Relaxed point defects in TaVC2 (R-3m)

Each is one defect in a periodic cell, named by the atoms that it adds and removes. Nearby atoms may have rearranged, and its site needn't be the most stable one. Unless it was free, the lattice is the bulk crystal's, which may come from another functional.

One interstitial H atom (C24HTa12V12, net moment 0.3 μB), relaxed in r2SCAN with the lattice free:
49
Lattice="-6.1588 -1.7859 4.9566 -6.1588 5.3463 -0.004 0 -1.7748 -9.9093" pbc="T T T"
C -1.552 -0.916 -8.601
C -6.173 1.775 -8.609
V -3.266 -0.117 -7.428
V -7.706 2.691 -7.445
V -4.61 2.65 -7.437
C -3.098 -1.804 -6.232
C -7.714 0.859 -6.232
C -4.637 0.855 -6.228
C -6.161 3.545 -6.23
Ta -9.264 1.774 -4.958
Ta -6.167 1.766 -4.979
Ta -7.709 -0.919 -4.908
Ta -4.632 -0.919 -4.937
Ta -1.556 -0.942 -4.893
Ta -3.107 1.771 -4.911
C -3.095 -0.013 -3.653
C -10.774 2.636 -3.665
C -7.705 2.658 -3.665
C -9.256 -0.02 -3.647
C -6.169 -0.016 -3.643
C -4.642 2.653 -3.648
V -5.997 -1.916 -2.471
V -4.652 0.868 -2.485
V -1.554 0.889 -2.468
V -7.713 1.051 -2.479
V -9.246 3.53 -2.464
V -6.166 3.521 -2.471
H -7.702 -0.926 -2.341
C -4.63 -0.932 -1.272
C -9.24 1.76 -1.263
C -6.176 1.76 -1.272
C -3.093 1.759 -1.269
C -7.71 4.427 -1.275
C -7.714 -0.921 -1.226
Ta -3.098 -0.029 -0.02
Ta -10.778 2.638 0.028
Ta -4.644 2.642 0.008
Ta -7.709 2.653 0.032
Ta -6.168 5.316 -0.019
Ta -6.149 -0.009 0.052
C -6.17 -1.805 1.306
C -7.719 0.868 1.302
C -4.639 0.86 1.294
C -9.249 3.55 1.306
V -4.642 -0.887 2.489
V -9.241 1.732 2.508
V -6.182 1.729 2.498
C -6.18 -0.032 3.689
C -10.787 2.635 3.672
